Relaxed crystal structures

TmCoC2 (Amm2), relaxed in r2SCAN:
{"group": "Amm2", "cell": {"a": 3.465, "b": 4.45, "c": 5.919}, "sites": [["Tm", "2a", 0, 0, 0], ["Co", "2b", 0.5, 0, 0.384], ["C", "4e", 0.5, 0.1546, 0.6931]]}

UCoC2 (P4/nmm), relaxed in r2SCAN:
{"group": "P4/nmm", "origin": 2, "cell": {"a": 3.486, "c": 7.27}, "sites": [["U", "2c", 0.25, 0.25, 0.6824], ["Co", "2a", 0.75, 0.25, 0], ["C", "2c", 0.25, 0.25, 0.1555], ["C", "2c", 0.25, 0.25, 0.3575]]}

UFeC2 (P4/nmm), relaxed in r2SCAN:
{"group": "P4/nmm", "origin": 2, "cell": {"a": 3.485, "c": 7.632}, "sites": [["U", "2c", 0.25, 0.25, 0.6727], ["Fe", "2a", 0.75, 0.25, 0], ["C", "2c", 0.25, 0.25, 0.1744], ["C", "2c", 0.25, 0.25, 0.3641]]}

UFeC2 (P4/nmm), no spin, relaxed in r2SCAN:
{"group": "P4/nmm", "origin": 2, "cell": {"a": 3.516, "c": 7.034}, "sites": [["U", "2c", 0.25, 0.25, 0.6878], ["Fe", "2a", 0.75, 0.25, 0], ["C", "2c", 0.25, 0.25, 0.1477], ["C", "2c", 0.25, 0.25, 0.3599]]}

UNiC2 (P4/nmm), relaxed in r2SCAN:
{"group": "P4/nmm", "origin": 2, "cell": {"a": 3.495, "c": 7.361}, "sites": [["U", "2c", 0.25, 0.25, 0.6792], ["Ni", "2a", 0.75, 0.25, 0], ["C", "2c", 0.25, 0.25, 0.1636], ["C", "2c", 0.25, 0.25, 0.3602]]}

PaNiC2 (P4/nmm), relaxed in r2SCAN:
{"group": "P4/nmm", "origin": 2, "cell": {"a": 3.55, "c": 7.373}, "sites": [["Pa", "2c", 0.25, 0.25, 0.6818], ["Ni", "2a", 0.75, 0.25, 0], ["C", "2c", 0.25, 0.25, 0.1602], ["C", "2c", 0.25, 0.25, 0.3582]]}

ScCoC2 (P4/nmm), relaxed in r2SCAN:
{"group": "P4/nmm", "origin": 2, "cell": {"a": 3.339, "c": 7.173}, "sites": [["Sc", "2c", 0.25, 0.25, 0.654], ["Co", "2a", 0.75, 0.25, 0], ["C", "2c", 0.25, 0.25, 0.1498], ["C", "2c", 0.25, 0.25, 0.3467]]}

UCrC2 (Pnma), relaxed in r2SCAN:
{"group": "Pnma", "cell": {"a": 5.439, "b": 3.218, "c": 10.714}, "sites": [["U", "4c", 0.0806, 0.25, 0.1416], ["Cr", "4c", 0.422, 0.25, 0.9004], ["C", "4c", 0.1621, 0.25, 0.7523], ["C", "4c", 0.733, 0.25, 1.0115]]}

NpCoC2 (P4/nmm), relaxed in r2SCAN:
{"group": "P4/nmm", "origin": 2, "cell": {"a": 3.531, "c": 7.308}, "sites": [["Np", "2c", 0.25, 0.25, 0.6763], ["Co", "2a", 0.75, 0.25, 0], ["C", "2c", 0.25, 0.25, 0.1488], ["C", "2c", 0.25, 0.25, 0.3474]]}

PaFeC2 (P4/nmm), relaxed in r2SCAN:
{"group": "P4/nmm", "origin": 2, "cell": {"a": 3.52, "c": 7.701}, "sites": [["Pa", "2c", 0.25, 0.25, 0.674], ["Fe", "2a", 0.75, 0.25, 0], ["C", "2c", 0.25, 0.25, 0.1707], ["C", "2c", 0.25, 0.25, 0.3621]]}

PaCuC2 (P4/nmm), relaxed in r2SCAN:
{"group": "P4/nmm", "origin": 2, "cell": {"a": 3.568, "c": 7.482}, "sites": [["Pa", "2c", 0.25, 0.25, 0.6764], ["Cu", "2a", 0.75, 0.25, 0], ["C", "2c", 0.25, 0.25, 0.1668], ["C", "2c", 0.25, 0.25, 0.3623]]}

PaCoC2 (P4/nmm), relaxed in r2SCAN:
{"group": "P4/nmm", "origin": 2, "cell": {"a": 3.536, "c": 7.3}, "sites": [["Pa", "2c", 0.25, 0.25, 0.6853], ["Co", "2a", 0.75, 0.25, 0], ["C", "2c", 0.25, 0.25, 0.1541], ["C", "2c", 0.25, 0.25, 0.3561]]}

PaMnC2 (P4/nmm), relaxed in r2SCAN:
{"group": "P4/nmm", "origin": 2, "cell": {"a": 3.523, "c": 7.625}, "sites": [["Pa", "2c", 0.25, 0.25, 0.6772], ["Mn", "2a", 0.75, 0.25, 0], ["C", "2c", 0.25, 0.25, 0.1657], ["C", "2c", 0.25, 0.25, 0.3618]]}

PaMnC2 (P4/nmm), relaxed in PBEsol:
{"group": "P4/nmm", "origin": 2, "cell": {"a": 3.496, "c": 7.485}, "sites": [["Pa", "2c", 0.25, 0.25, 0.6778], ["Mn", "2a", 0.75, 0.25, 0], ["C", "2c", 0.25, 0.25, 0.1591], ["C", "2c", 0.25, 0.25, 0.3598]]}

UMnC2 (P4/nmm), relaxed in r2SCAN:
{"group": "P4/nmm", "origin": 2, "cell": {"a": 3.535, "c": 7.602}, "sites": [["U", "2c", 0.25, 0.25, 0.6713], ["Mn", "2a", 0.75, 0.25, 0], ["C", "2c", 0.25, 0.25, 0.1713], ["C", "2c", 0.25, 0.25, 0.3636]]}
